Relaxed point defects in AlNbCl8 (C2/m)

Each is one defect in a periodic cell, named by the atoms that it adds and removes. Nearby atoms may have rearranged, and its site needn't be the most stable one. Unless it was free, the lattice is the bulk crystal's, which may come from another functional.

Nb in place of one Al atom (Al5Cl48Nb7, charge +1, atomic moments summing to 0.9 μB), loosely relaxed in r2SCAN+rVV10:
60
Lattice="0.4729 -7.5947 -8.1711 -8.0605 3.7974 -8.4161 9.0064 3.7974 -7.926" pbc="T T T"
Cl 3.488 -0.007 -20.518
Cl -1.035 0.012 -20.194
Cl 1.506 -2.065 -18.547
Cl 1.446 2.05 -18.538
Al -2.101 0.009 -18.392
Cl -3.559 -1.654 -18.345
Cl 4.97 -2.145 -18.057
Cl -0.9 -0.006 -16.67
Cl -1.104 3.802 -16.611
Cl -5.49 -3.806 -16.081
Cl 2.975 -3.833 -16.057
Cl 2.918 3.829 -16.055
Cl 2.785 -0.017 -15.999
Cl -3.007 -1.791 -14.735
Cl -3.092 2.154 -14.552
Nb -0.949 -3.803 -14.438
Nb -4.058 -3.807 -14.324
Cl 5.454 -1.663 -14.337
Al 3.986 -0.018 -14.28
Cl 5.438 1.649 -14.335
Nb -1.023 3.795 -14.296
Cl 0.438 -2.083 -14.059
Nb 7.506 0.006 -14.084
Cl 0.38 2.046 -14.111
Cl 0.393 5.549 -14.107
Cl 8.925 -1.747 -13.902
Cl -5.474 -0.043 -12.669
Cl 2.932 -0.019 -12.468
Cl -2.153 -3.807 -12.37
Cl 3.099 -3.782 -12.392
Cl 3.113 3.823 -12.426
Cl -1.572 -0.076 -12.061
Cl -1.678 3.796 -12.067
Cl 6.855 0.001 -11.858
Cl -7.533 1.771 -10.657
Cl 0.996 -2.048 -10.361
Nb -6.157 0.004 -10.447
Cl 1.029 2.032 -10.426
Cl 1.045 -5.554 -10.338
Nb 2.427 -3.772 -10.18
Al -2.612 -0.016 -10.243
Cl -4.065 1.65 -10.222
Nb 2.436 3.767 -10.197
Cl -4.088 -1.654 -10.123
Cl 4.509 2.142 -9.954
Al 5.964 3.8 -9.975
Cl 4.495 -2.141 -9.903
Cl -1.581 -3.795 -8.48
Cl -1.383 0.021 -8.545
Cl -1.63 3.798 -8.534
Cl 7.176 3.777 -8.267
Cl 2.501 -3.779 -7.855
Cl 2.344 0.025 -7.847
Cl -3.471 1.776 -6.571
Al 3.516 0.024 -6.11
Cl 4.984 1.669 -6.131
Cl -0.099 -2.039 -5.981
Cl -0.032 2.072 -5.9
Cl 2.43 0.016 -4.315
Cl -1.998 0.056 -3.87
